Relaxed surfaces of LaPt8 (I4/mmm)

Miller indices refer to the conventional cell with roughly a = 8.6 Å, c = 4.0 Å. A slab's termination, or an adsorbate's site, needn't be the most stable one. Unless it was free, the lattice is the bulk crystal's, which may come from another functional.

A (301) slab (5 La and 40 Pt atoms), relaxed in r2SCAN:
45
Lattice="8.6627 0 0 4.3313 7.4436 0 0 0 25.1264" pbc="T T F"
La 4.331 0.821 7.373
Pt 4.331 5.875 7.848
Pt 2.739 3.29 7.864
Pt 5.924 3.29 7.864
Pt 8.663 3.42 8.046
Pt 7.151 5.728 7.995
Pt 10.174 5.728 7.995
Pt 1.382 0.807 8.083
Pt 7.281 0.807 8.083
La 4.331 4.157 10.12
Pt 2.917 1.61 10.196
Pt 5.745 1.61 10.196
Pt 8.663 6.648 10.176
Pt 8.663 1.786 10.296
Pt 5.902 6.616 10.277
Pt 11.423 6.616 10.277
Pt 7.262 4.162 10.358
Pt 10.063 4.162 10.358
Pt 4.331 2.424 12.516
Pt 1.503 2.493 12.528
Pt 7.16 2.493 12.528
La 0 0 12.563
Pt 2.951 0 12.563
Pt 5.712 0 12.563
Pt 5.834 4.951 12.598
Pt 8.663 5.02 12.61
Pt 11.491 4.951 12.598
Pt 1.571 0.828 14.85
Pt 7.092 0.828 14.85
Pt 2.931 3.282 14.768
Pt 5.732 3.282 14.768
Pt 4.331 5.658 14.831
Pt 4.331 0.796 14.95
Pt 7.249 5.834 14.931
Pt 10.077 5.834 14.931
La 8.663 3.286 15.006
Pt 5.713 6.637 17.043
Pt 11.612 6.637 17.043
Pt 2.82 1.715 17.131
Pt 5.843 1.715 17.131
Pt 4.331 4.024 17.081
Pt 8.663 1.569 17.278
Pt 7.07 4.154 17.262
Pt 10.255 4.154 17.262
La 8.663 6.622 17.753

A (100) slab (3 La and 24 Pt atoms), relaxed in r2SCAN with the first 9 atoms held:
27
Lattice="4.0358 0 0 0 8.6627 0 0 0 27.2327" pbc="T T F"
Pt 2.018 1.401 12.151
La 2.018 4.331 12.151
Pt 2.018 7.261 12.151
Pt 0 0 13.553
Pt 0 2.83 13.652
Pt 0 5.832 13.652
Pt 2.018 1.501 14.982
Pt 2.018 7.162 14.982
Pt 2.018 4.331 15.081
La 0 8.647 7.617
Pt 0 2.873 8.189
Pt 0 5.762 8.188
Pt 2.018 4.321 9.051
Pt 2.018 1.415 9.229
Pt 2.018 7.232 9.23
Pt 0 8.66 10.65
Pt 0 2.741 10.818
Pt 0 5.922 10.818
Pt 0 2.952 16.329
Pt 0 5.793 16.306
La 0 8.649 16.745
Pt 2.018 5.013 17.946
Pt 2.018 2.133 17.98
Pt 0 3.715 18.946
Pt 0 6.46 18.955
Pt 2.018 8.119 19.06
Pt 0 1.111 19.461

A (321) slab (6 La and 48 Pt atoms), relaxed in r2SCAN with the first 21 atoms held:
54
Lattice="6.4493 0 0 3.2924 11.3733 0 0 0 28.0334" pbc="T T F"
Pt 5.892 8.121 11.949
Pt 5.818 0.472 12.037
Pt 2.539 4.285 11.956
Pt 3.292 9.217 12.589
Pt 3.219 1.568 12.678
Pt 6.571 5.404 12.671
La 3.924 6.459 13.345
Pt 7.142 10.259 13.315
Pt 7.154 2.66 13.376
Pt 7.726 7.515 14.02
Pt 4.629 11.351 14.013
Pt 4.555 3.701 14.102
Pt 5.187 1.074 14.654
Pt 1.956 4.797 14.742
Pt 5.308 8.634 14.735
Pt 2.587 2.115 15.38
Pt 5.892 5.89 15.44
La 9.11 9.689 15.41
Pt 6.523 3.208 16.078
Pt 6.463 10.744 16.084
Pt 3.292 6.931 16.166
Pt 4.981 4.744 8.213
Pt 2.535 1.679 8.274
Pt 6.86 3.114 8.408
La 6.299 0.156 8.664
Pt 5.898 10.422 8.722
Pt 2.395 6.971 8.781
Pt 2.694 4.224 9.149
Pt 6.393 7.918 9.272
Pt 3.909 8.89 9.682
Pt 6.935 5.42 9.945
Pt 3.895 0.733 10.217
Pt 4.417 6.238 10.396
Pt 7.952 9.665 10.637
Pt 1.413 2.027 10.731
La 5.125 3.278 10.974
Pt 5.1 10.725 11.349
Pt 8.372 7.142 11.375
Pt 0.747 0.608 16.621
Pt 7.139 7.844 16.721
Pt 3.996 4.197 16.812
Pt 7.936 5.315 17.3
Pt 4.868 9.045 17.532
La 4.658 1.44 17.804
Pt 1.992 2.827 18.127
Pt 4.971 6.453 18.156
Pt 7.26 9.768 18.531
Pt 2.727 7.955 18.711
Pt 2.211 0.237 18.788
Pt 5.982 4.081 18.842
Pt 3.165 10.543 18.987
Pt 7.223 6.456 19.536
Pt 6.742 1.713 19.775
La 3.2 4.842 19.791

A (411) slab (12 La and 96 Pt atoms), relaxed in r2SCAN with the first 42 atoms held:
108
Lattice="8.6121 0 0 3.0398 18.87 0 0 0 26.8953" pbc="T T F"
Pt 1.429 7.209 11.547
Pt 2.949 16.644 11.547
La 4.357 7.252 11.584
Pt 7.285 7.295 11.621
La 5.877 16.687 11.584
Pt 8.805 16.73 11.621
Pt 2.883 4.799 12.214
Pt 8.667 4.831 12.242
Pt 4.403 14.234 12.214
Pt 10.187 14.266 12.242
Pt 5.775 4.782 12.267
Pt 7.295 14.217 12.267
Pt 4.302 2.421 12.79
Pt 1.474 2.453 12.817
Pt 7.194 2.47 12.765
Pt 2.994 11.888 12.817
Pt 5.822 11.856 12.79
Pt 8.714 11.905 12.765
La 0 0 13.448
La 1.52 9.435 13.448
Pt 7.204 9.392 13.411
Pt 8.724 18.827 13.411
Pt 2.928 0.043 13.485
Pt 4.448 9.478 13.485
Pt 2.938 6.965 14.13
Pt 5.83 7.014 14.105
Pt 8.658 6.982 14.078
Pt 4.458 16.4 14.13
Pt 7.35 16.449 14.105
Pt 10.178 16.417 14.078
Pt 4.357 4.653 14.629
Pt 5.877 14.088 14.629
Pt 1.465 4.604 14.654
Pt 7.249 4.636 14.681
Pt 2.985 14.039 14.654
Pt 8.769 14.071 14.681
Pt 2.847 2.14 15.274
La 5.775 2.183 15.311
Pt 8.703 2.226 15.348
Pt 4.367 11.575 15.274
La 7.295 11.618 15.311
Pt 10.223 11.661 15.348
La 1.476 2.209 7.858
Pt 7.094 1.794 8.436
Pt 4.352 1.887 8.41
Pt 4.341 9.675 8.745
La 8.773 13.812 8.664
Pt 5.883 18.535 8.664
Pt 8.594 18.456 8.719
Pt 7.084 9.736 8.771
Pt 10.135 9.758 8.834
La 7.099 4.944 8.911
Pt 3.161 18.612 8.9
Pt 5.742 7.42 9.025
Pt 7.276 16.195 8.98
Pt 4.4 16.312 9.026
Pt 2.81 7.378 9.071
Pt 8.608 7.518 9.227
Pt 10.095 16.386 9.274
Pt 4.197 5.095 9.536
Pt 1.387 5.131 9.671
Pt 5.774 14.155 9.822
Pt 3.013 14.226 9.886
Pt 2.857 2.885 10.335
Pt 4.37 11.942 10.264
Pt 7.298 12.018 10.339
Pt 10.126 12.014 10.33
Pt 8.631 2.794 10.378
Pt 5.712 2.861 10.477
Pt 4.321 0.365 11.027
Pt 7.048 0.354 10.952
Pt 1.601 0.523 10.977
Pt 8.608 9.715 11.036
Pt 5.822 9.742 11.103
Pt 2.989 9.758 11.074
Pt 10.183 18.547 15.821
Pt 7.35 18.563 15.793
Pt 8.531 8.912 15.918
Pt 3.084 9.081 15.943
Pt 5.811 9.07 15.868
Pt 4.564 18.59 15.859
Pt 4.42 6.574 16.419
Pt 1.501 6.641 16.517
Pt 7.275 6.55 16.561
Pt 3.045 16.291 16.566
Pt 5.874 16.287 16.557
Pt 8.802 16.363 16.631
Pt 10.159 14.079 17.009
Pt 7.398 14.15 17.073
Pt 8.745 4.304 17.224
Pt 5.935 4.34 17.359
Pt 3.077 11.919 17.621
Pt 1.524 1.917 17.668
Pt 7.322 2.057 17.825
Pt 4.39 2.015 17.87
Pt 8.772 11.993 17.869
Pt 5.896 12.11 17.915
La 3.033 4.492 17.984
Pt 10.011 9.693 17.996
Pt 3.037 18.547 18.061
Pt 6.088 18.569 18.125
Pt 4.578 9.849 18.177
Pt 7.289 9.77 18.231
La 4.399 14.493 18.231
Pt 8.831 18.63 18.15
Pt 5.78 7.548 18.485
Pt 3.038 7.641 18.459
La 8.656 7.226 19.037

A (321) slab (12 La and 96 Pt atoms), relaxed in r2SCAN with the first 42 atoms held:
108
Lattice="11.8403 0 0 -3.5866 12.3898 0 0 0 28.0875" pbc="T T F"
Pt 7.296 0.076 11.949
Pt 5.502 6.271 11.949
La 2.751 2.111 11.979
Pt 10.047 4.146 12.01
La 0.958 8.306 11.979
Pt 8.254 10.341 12.01
Pt 7.646 2.794 12.647
Pt 5.853 8.989 12.647
Pt 0.278 0.738 12.736
Pt 3.029 4.947 12.654
Pt -1.516 6.933 12.736
Pt 1.235 11.142 12.654
Pt 7.976 5.595 13.288
Pt 6.183 11.79 13.288
Pt 5.225 1.386 13.369
Pt 0.608 3.539 13.376
Pt 3.432 7.581 13.369
Pt -1.186 9.734 13.376
Pt 10.047 2.187 14.013
La 5.502 4.222 14.044
Pt 8.254 8.382 14.013
La 3.709 10.417 14.044
Pt 2.751 0.062 14.074
Pt 0.958 6.257 14.074
Pt 7.573 0.864 14.718
Pt 10.397 4.905 14.712
Pt 5.78 7.058 14.718
Pt 8.604 11.1 14.712
Pt 3.029 2.849 14.8
Pt 1.235 9.044 14.8
Pt 0.68 1.512 15.352
Pt 7.976 3.497 15.434
Pt 3.359 5.65 15.44
Pt -1.113 7.706 15.352
Pt 6.183 9.692 15.434
Pt 1.565 11.845 15.44
La 10.047 0.138 16.108
Pt 5.502 2.173 16.139
Pt 0.958 4.298 16.078
La 8.254 6.333 16.108
Pt 3.709 8.368 16.139
Pt -0.835 10.493 16.078
La 7.202 3.719 7.618
Pt -0.068 3.857 8.408
Pt 8.862 8.657 8.474
Pt 4.637 7.508 8.603
Pt -0.307 8.476 8.566
Pt 7.125 6.502 8.7
Pt -1.534 10.887 8.707
Pt 4.566 2.415 8.79
Pt 1.056 6.216 8.756
Pt 4.943 4.977 8.938
Pt 2.278 8.57 8.947
Pt 8.546 0.425 9.058
Pt 9.466 2.975 9.2
Pt 2.256 1.165 9.288
Pt 2.429 3.908 9.302
La 7.882 12.181 9.299
La 10.072 6.06 9.527
Pt 6.551 8.91 9.609
Pt 3.263 10.952 9.771
Pt 6.97 2.216 10.011
Pt 0.727 10.535 9.984
Pt 3.078 6.295 10.471
Pt 4.95 0.586 10.631
Pt 0.134 2.56 10.635
Pt 7.642 4.764 10.628
Pt -1.75 8.979 10.775
Pt 5.706 10.973 10.815
Pt 3.964 8.718 10.969
Pt 5.135 3.597 11.265
Pt 0.611 5.328 11.325
Pt 9.69 1.35 11.406
Pt 7.921 7.455 11.359
Pt -1.34 11.689 11.363
Pt 3.109 0.9 16.681
Pt 10.552 2.95 16.725
Pt 1.29 7.184 16.728
Pt 8.601 9.311 16.762
Pt 4.077 11.042 16.823
Pt 5.247 5.921 17.118
Pt 3.506 3.666 17.273
Pt -0.879 5.661 17.312
Pt 7.848 1.663 17.456
Pt 1.569 9.875 17.46
Pt -2.763 12.079 17.453
Pt 6.134 8.344 17.616
Pt 5.828 0.033 18.076
Pt 8.484 4.104 18.103
Pt 5.949 3.687 18.317
Pt 2.66 5.729 18.479
La -0.86 8.579 18.561
Pt 10.542 1.084 18.799
La 1.329 2.458 18.789
Pt 6.782 10.731 18.786
Pt -0.254 11.664 18.888
Pt 4.252 1.824 19.03
Pt 6.934 6.069 19.14
Pt 4.269 9.662 19.15
Pt 8.155 8.423 19.332
Pt 4.645 12.224 19.297
Pt 10.745 3.752 19.38
Pt 2.087 8.137 19.387
Pt 9.518 6.163 19.521
Pt 4.575 7.131 19.485
Pt 0.35 5.982 19.614
Pt -2.561 10.782 19.68
La 2.01 10.92 20.469

A (411) slab (6 La and 48 Pt atoms), relaxed in r2SCAN with the first 20 atoms held:
54
Lattice="8.6121 0 0 1.5199 9.435 0 0 0 26.2281" pbc="T T F"
Pt 8.703 2.226 10.954
Pt 5.822 9.166 11.547
Pt 8.714 9.149 11.6
Pt 2.994 9.198 11.575
Pt 1.52 6.836 12.098
Pt 7.24 6.787 12.123
Pt 4.412 6.819 12.15
Pt 8.622 4.323 12.744
La 2.938 4.367 12.78
Pt 5.867 4.41 12.817
Pt 1.465 1.914 13.411
Pt 7.249 1.946 13.438
Pt 4.357 1.897 13.463
Pt 1.575 9.003 14.014
Pt 4.403 8.971 13.986
Pt 7.295 9.02 13.961
Pt 5.785 6.507 14.607
La 8.714 6.55 14.644
Pt 3.03 6.593 14.681
Pt 7.24 4.097 15.274
La 1.6 8.8 8.022
Pt 8.427 4.265 8.125
Pt 5.761 3.983 8.155
Pt 4.102 1.91 8.313
Pt 7.435 1.868 8.306
Pt 3.1 4.347 8.332
Pt 1.462 2.175 8.598
Pt 7.206 9.3 8.943
Pt 4.324 9.249 9.175
Pt 2.909 6.915 9.634
Pt 5.857 7.115 9.67
Pt 8.675 7.101 9.694
Pt 1.362 4.713 10.284
Pt 7.275 4.764 10.404
Pt 4.589 4.871 10.385
La 5.792 2.179 10.744
Pt 2.869 2.031 10.982
Pt 1.387 3.992 15.187
Pt 4.537 4.054 15.282
Pt 5.881 1.564 15.693
Pt 8.801 1.661 15.804
Pt 2.986 1.727 15.876
Pt 3.145 8.834 16.457
Pt 4.414 6.405 16.923
Pt 9.081 9.07 17.044
La 6.09 8.761 17.056
Pt 1.799 6.672 17.255
Pt 2.839 4.226 17.422
Pt 8.865 4.362 17.653
Pt 6.247 4.731 17.656
Pt 7.898 6.815 17.827
Pt 7.263 2.26 17.893
Pt 4.65 2.444 17.873
La 1.496 1.716 18.463

A (001) slab (12 La and 96 Pt atoms), relaxed in r2SCAN:
108
Lattice="12.2509 0 0 0 12.2509 0 0 0 25.7295" pbc="T T F"
Pt 3.572 12.243 7.448
Pt 8.673 12.242 7.447
Pt 12.248 3.565 7.471
Pt 12.247 8.668 7.473
La 12.248 12.243 7.515
Pt 4.831 2.332 7.612
Pt 7.414 2.331 7.612
Pt 2.323 4.824 7.612
Pt 9.924 4.825 7.612
La 6.128 6.112 7.581
Pt 2.322 7.409 7.613
Pt 9.921 7.409 7.613
Pt 4.831 9.904 7.612
Pt 7.415 9.902 7.611
Pt 2.201 2.183 8.053
Pt 10.045 2.182 8.051
Pt 2.2 10.052 8.052
Pt 10.044 10.052 8.052
La 12.249 6.116 9.203
La 6.123 12.242 9.163
Pt 3.952 6.119 9.397
Pt 8.298 6.114 9.404
Pt 6.124 3.902 9.486
Pt 6.121 8.328 9.481
Pt 12.249 2.066 9.767
Pt 12.248 10.17 9.767
Pt 2.127 12.243 9.808
Pt 10.118 12.243 9.807
Pt 4.036 2.021 10.096
Pt 8.21 2.021 10.095
Pt 2.076 3.983 10.085
Pt 10.173 3.982 10.084
Pt 2.074 8.252 10.084
Pt 10.173 8.251 10.084
Pt 4.035 10.213 10.095
Pt 8.21 10.211 10.095
La 6.122 6.118 11.507
Pt 2.16 6.117 11.749
Pt 6.123 2.046 11.837
Pt 12.249 4.034 11.822
Pt 10.089 6.116 11.75
Pt 12.249 8.2 11.822
Pt 6.123 10.186 11.835
La 12.248 12.243 11.844
Pt 2.066 2.015 11.938
Pt 10.18 2.016 11.937
Pt 4.14 4.087 11.863
Pt 8.106 4.089 11.86
Pt 4.14 8.146 11.861
Pt 8.107 8.144 11.86
Pt 2.065 10.219 11.937
Pt 10.181 10.218 11.937
Pt 4.137 12.242 11.9
Pt 8.11 12.241 11.899
Pt 2.066 4.092 13.733
Pt 10.181 4.093 13.733
Pt 2.067 8.141 13.733
Pt 10.181 8.14 13.732
Pt 4.141 2.017 13.811
Pt 8.105 2.02 13.808
Pt 12.248 2.075 13.848
Pt 6.123 4.063 13.833
La -0.001 6.116 13.826
Pt 4.137 6.118 13.771
Pt 8.11 6.117 13.77
Pt 6.124 8.173 13.834
Pt 4.14 10.214 13.808
Pt 8.108 10.212 13.807
Pt 12.249 10.159 13.848
Pt 2.157 12.242 13.92
Pt 10.086 12.241 13.92
La 6.125 12.24 14.162
Pt 2.073 2.126 15.585
Pt 10.17 2.124 15.585
Pt 4.035 4.088 15.574
Pt 8.211 4.087 15.574
Pt 4.037 8.148 15.575
Pt 8.211 8.146 15.575
Pt 2.075 10.108 15.586
Pt 10.173 10.106 15.586
Pt 12.248 4.043 15.903
Pt 2.129 6.117 15.862
Pt 10.119 6.116 15.861
Pt -0.001 8.19 15.902
Pt 6.122 2.205 16.182
Pt 6.126 10.03 16.19
Pt 3.949 12.243 16.266
Pt 8.295 12.237 16.273
La 6.123 6.117 16.507
La 12.249 12.242 16.466
Pt 2.201 3.926 17.618
Pt 10.045 3.924 17.617
Pt 2.203 8.307 17.619
Pt 10.047 8.306 17.618
Pt 2.325 1.284 18.057
Pt 9.923 1.281 18.057
Pt 4.831 3.775 18.058
Pt 7.415 3.774 18.057
Pt 4.833 8.456 18.059
Pt 7.417 8.454 18.059
Pt 9.925 10.948 18.058
Pt 2.325 10.95 18.057
La 6.119 12.248 18.089
Pt 12.249 2.541 18.198
Pt 3.574 6.116 18.222
Pt 8.675 6.114 18.221
La 12.25 6.117 18.155
Pt 0 9.69 18.197

A (310) slab (8 La and 64 Pt atoms), relaxed in r2SCAN with the first 30 atoms held:
72
Lattice="8.0716 0 0 2.0179 13.6969 0 0 0 26.5975" pbc="T T F"
Pt 2.018 3.666 11.446
Pt 6.054 3.666 11.446
La 4.036 8.218 11.486
La 8.072 8.218 11.486
Pt 2.018 12.77 11.526
Pt 6.054 12.77 11.526
Pt 4.036 1.79 12.327
Pt 8.072 1.79 12.327
Pt 2.018 6.32 12.435
Pt 6.054 6.32 12.435
Pt 4.036 10.998 12.412
Pt 8.072 10.998 12.412
Pt 4.036 4.638 13.276
Pt 8.072 4.638 13.276
Pt 4.036 13.657 13.299
Pt 8.072 13.657 13.299
Pt 2.018 9.167 13.384
Pt 6.054 9.167 13.384
La 2.018 2.739 14.225
La 6.054 2.739 14.225
Pt 2.018 11.884 14.185
Pt 6.054 11.884 14.185
Pt 4.036 7.292 14.266
Pt 8.072 7.292 14.266
Pt 4.036 10.008 15.066
Pt 8.072 10.008 15.066
Pt 4.036 0.841 15.175
Pt 8.072 0.841 15.175
Pt 2.018 5.519 15.152
Pt 6.054 5.519 15.152
Pt 2.064 11.056 8.262
Pt 3.775 6.411 8.406
La 8.062 0.335 8.508
Pt 8.33 6.735 8.54
La 4.046 0.003 8.586
Pt 4.399 9.781 8.619
Pt 2.232 8.386 8.673
Pt 7.928 9.525 8.779
Pt 5.976 7.762 8.87
Pt 1.915 4.694 9
Pt 6.116 5.087 9.03
Pt 8.025 2.897 9.705
Pt 4.034 12.13 9.72
Pt 8.085 12.071 9.694
Pt 4.021 2.768 9.754
Pt 6.053 1.025 10.473
Pt 1.987 1.063 10.453
Pt 6.088 10.308 10.572
Pt 4.023 5.394 10.741
Pt 2.012 10.23 10.748
Pt 8.092 5.443 10.793
Pt 2.013 8.225 15.792
Pt 6.057 8.224 15.801
Pt 8.071 4.274 16.017
Pt 3.995 12.523 16.099
Pt 8.116 12.518 16.102
Pt 4.041 2.909 16.87
Pt 4.036 5.589 16.906
Pt 1.974 1.388 17.062
Pt 6.101 1.38 17.065
Pt 8.078 8.41 17.435
La 6.056 10.676 17.432
Pt 4.031 8.323 17.451
La 2.017 10.645 17.479
Pt 6.054 13.499 17.552
Pt 1.975 4.144 17.686
Pt 6.095 4.149 17.692
Pt 2.021 13.515 17.688
Pt 1.963 6.804 18.088
Pt 6.115 6.808 18.075
Pt 8.07 2.568 18.302
Pt 8.073 5.317 18.885

A (112) slab (12 La and 96 Pt atoms), relaxed in r2SCAN with the first 42 atoms held:
108
Lattice="12.2509 0 0 0 12.8985 0 0 0 27.1395" pbc="T T F"
Pt 2.123 0.631 11.653
La 6.125 0.631 11.653
Pt 10.128 0.631 11.653
Pt 2.123 7.081 11.653
La 6.125 7.081 11.653
Pt 10.128 7.081 11.653
Pt 0 5.065 12.317
Pt 4.054 5.113 12.301
Pt 8.197 5.113 12.301
Pt 0 11.514 12.317
Pt 4.054 11.562 12.301
Pt 8.197 11.562 12.301
Pt 2.072 3.231 12.921
Pt 10.179 3.231 12.921
Pt 6.125 3.279 12.906
Pt 2.072 9.68 12.921
Pt 6.125 9.728 12.906
Pt 10.179 9.68 12.921
La 0 1.263 13.57
Pt 4.003 1.263 13.57
Pt 8.248 1.263 13.57
La 0 7.712 13.57
Pt 4.003 7.712 13.57
Pt 8.248 7.712 13.57
Pt 2.072 5.744 14.218
Pt 6.125 5.696 14.234
Pt 10.179 5.744 14.218
Pt 6.125 12.145 14.234
Pt 2.072 12.193 14.218
Pt 10.179 12.193 14.218
Pt 0 3.91 14.822
Pt 4.054 3.862 14.838
Pt 8.197 3.862 14.838
Pt 4.054 10.311 14.838
Pt 8.197 10.311 14.838
Pt 0 10.359 14.822
Pt 2.123 1.894 15.486
La 6.125 1.894 15.486
Pt 10.128 1.894 15.486
Pt 2.123 8.343 15.486
La 6.125 8.343 15.486
Pt 10.128 8.343 15.486
La 6.122 5.924 7.66
Pt 0.002 10.191 8.643
Pt 6.127 12.497 8.604
Pt 4.875 1.986 8.701
Pt 7.377 1.988 8.705
Pt -0.001 3.705 8.657
Pt 3.924 4.367 8.829
Pt 8.324 4.371 8.835
Pt 6.124 8.451 8.933
Pt 4.188 10.362 8.86
Pt 8.058 10.365 8.857
La 0 0.151 9.119
La 12.248 6.575 9.062
Pt 2.185 2.272 9.29
Pt 10.064 2.271 9.289
Pt 2.081 8.702 9.302
Pt 10.168 8.707 9.298
Pt 3.905 6.864 9.448
Pt 3.539 12.825 9.394
Pt 8.716 12.825 9.386
Pt 8.344 6.869 9.451
Pt 6.124 4.248 10.306
Pt 1.882 4.732 10.421
Pt 10.37 4.731 10.423
Pt 1.904 11.088 10.461
Pt 10.347 11.089 10.461
Pt 6.124 10.814 10.576
Pt 0 2.509 11.043
Pt 12.249 8.953 11.043
Pt 4.021 2.667 11.178
Pt 8.23 2.669 11.179
Pt 4.023 9.046 11.165
Pt 8.229 9.05 11.163
Pt 4.021 6.306 15.96
Pt 8.23 6.308 15.962
Pt 4.022 12.823 15.977
Pt 8.227 12.827 15.975
Pt 0.002 0.022 16.096
Pt 0 6.465 16.096
Pt 6.127 11.059 16.563
Pt 1.881 4.244 16.716
Pt 10.369 4.242 16.719
Pt 1.904 10.784 16.679
Pt 10.347 10.786 16.678
Pt 6.127 4.727 16.834
Pt 3.906 2.106 17.689
Pt 8.345 2.111 17.692
Pt 8.711 9.049 17.746
Pt 2.083 0.268 17.842
Pt 10.17 0.273 17.837
Pt 10.066 6.702 17.85
Pt 3.535 9.049 17.753
Pt 2.186 6.703 17.851
La 0 8.823 18.021
La 0.002 2.4 18.077
Pt 6.127 0.524 18.206
Pt 3.927 4.604 18.304
Pt 8.327 4.608 18.311
Pt 4.193 11.509 18.282
Pt 8.063 11.512 18.279
Pt 4.874 6.987 18.434
Pt 7.376 6.989 18.438
Pt 0.001 5.27 18.483
Pt 6.124 9.376 18.535
Pt 12.249 11.682 18.496
La 6.129 3.051 19.48

A (210) slab (12 La and 96 Pt atoms), relaxed in r2SCAN with the first 42 atoms held:
108
Lattice="8.0716 0 0 0 19.3703 0 0 0 27.2622" pbc="T T F"
Pt 0 1.266 11.617
Pt 4.036 1.266 11.617
La 0 7.748 11.694
La 4.036 7.748 11.694
Pt 0 14.23 11.771
Pt 4.036 14.23 11.771
Pt 2.018 18.687 12.321
Pt 6.054 18.687 12.321
Pt 2.018 5.734 12.365
Pt 6.054 5.734 12.365
Pt 2.018 12.249 12.378
Pt 6.054 12.249 12.378
Pt 0 16.807 12.947
Pt 4.036 16.807 12.947
Pt 0 3.951 12.96
Pt 4.036 3.951 12.96
Pt 0 10.369 13.004
Pt 4.036 10.369 13.004
La 2.018 1.937 13.631
La 6.054 1.937 13.631
Pt 2.018 14.825 13.554
Pt 6.054 14.825 13.554
Pt 2.018 8.419 13.708
Pt 6.054 8.419 13.708
Pt 0 6.438 14.315
Pt 4.036 6.438 14.315
Pt 0 12.876 14.258
Pt 4.036 12.876 14.258
Pt 0 19.294 14.302
Pt 4.036 19.294 14.302
Pt 2.018 4.558 14.941
Pt 6.054 4.558 14.941
Pt 2.018 10.996 14.884
Pt 6.054 10.996 14.884
Pt 2.018 17.51 14.897
Pt 6.054 17.51 14.897
Pt 0 9.014 15.491
Pt 4.036 9.014 15.491
Pt 0 2.608 15.645
Pt 4.036 2.608 15.645
La 0 15.496 15.568
La 4.036 15.496 15.568
La 0 0.09 7.707
Pt 4.036 6.015 8.167
Pt 0 6.395 8.419
Pt 0 8.941 8.732
Pt 1.93 4.634 8.772
Pt 6.141 4.634 8.772
Pt 1.798 10.807 8.838
Pt 6.274 10.807 8.838
Pt 2.01 17.525 8.888
Pt 6.062 17.525 8.888
Pt 2.243 7.671 9.037
Pt 5.829 7.671 9.037
Pt 0 2.669 9.146
Pt 4.036 2.607 9.197
Pt 4.036 9.512 9.229
La 2.001 13.703 9.303
La 6.07 13.703 9.303
Pt 0 15.836 9.436
Pt 4.036 15.847 9.493
Pt 2.051 0.794 9.577
Pt 6.021 0.794 9.577
Pt 4.036 11.856 10.416
Pt 4.036 18.391 10.356
Pt 0 11.786 10.532
Pt 0 18.33 10.458
Pt 4.036 5.02 10.593
Pt 0 5.056 10.644
Pt 2.022 3.149 11.018
Pt 6.049 3.149 11.018
Pt 2.035 9.819 11.232
Pt 6.036 9.819 11.232
Pt 2.004 16.089 11.233
Pt 6.068 16.089 11.233
Pt 2.004 7.156 16.029
Pt 6.068 7.156 16.029
Pt 2.035 13.425 16.03
Pt 6.036 13.425 16.03
Pt 2.022 0.725 16.245
Pt 6.049 0.725 16.245
Pt 0 18.189 16.618
Pt 0 11.459 16.73
Pt 4.036 18.224 16.669
Pt 0 4.914 16.804
Pt 4.036 11.389 16.846
Pt 4.036 4.853 16.907
Pt 2.051 3.081 17.685
Pt 6.021 3.081 17.685
Pt 0 7.409 17.826
Pt 4.036 7.397 17.77
La 2.001 9.542 17.959
La 6.07 9.542 17.959
Pt 4.036 13.732 18.033
Pt 0 1.205 18.116
Pt 4.036 1.267 18.066
Pt 2.243 15.574 18.226
Pt 5.829 15.574 18.226
Pt 2.01 5.719 18.374
Pt 6.062 5.719 18.374
Pt 1.798 12.437 18.424
Pt 6.274 12.437 18.424
Pt 0 14.303 18.53
Pt 1.93 18.61 18.49
Pt 6.141 18.61 18.49
Pt 0 16.85 18.843
Pt 4.036 17.229 19.095
La 0 3.784 19.555

A (211) slab (4 La and 32 Pt atoms), relaxed in r2SCAN with the first 12 atoms held:
36
Lattice="6.4493 0 0 -1.8941 8.4012 0 0 0 25.915" pbc="T T F"
Pt 4.555 5.483 11.505
La 5.187 2.623 11.56
Pt 3.924 8.165 11.615
Pt 3.219 0.669 12.505
Pt 2.539 3.481 12.473
Pt 1.956 6.314 12.464
Pt 0.122 4.39 13.442
Pt -0.558 7.201 13.41
Pt 0.705 1.556 13.451
Pt 3.292 8.106 14.3
Pt 4.555 2.387 14.41
La 3.924 5.247 14.355
La 4.208 8.255 8.1
Pt 1.561 1.991 8.24
Pt 0.854 4.521 8.221
Pt 0.513 7.133 8.181
Pt 5.362 2.694 8.556
Pt 4.929 5.467 8.775
Pt 3.692 0.77 9.491
Pt 3.109 3.74 9.66
Pt 2.632 6.492 9.772
Pt -0.015 7.371 10.722
Pt 1.355 1.656 10.778
Pt 0.702 4.636 10.79
Pt 1.959 3.234 15.125
Pt 1.306 6.214 15.137
Pt 2.676 0.5 15.193
Pt 0.029 1.378 16.143
Pt -0.448 4.13 16.255
Pt -1.031 7.1 16.424
Pt 4.181 2.403 17.14
Pt 3.748 5.176 17.359
Pt 2.148 0.737 17.734
Pt 1.807 3.349 17.694
Pt 1.1 5.879 17.675
La 3.008 8.016 17.815
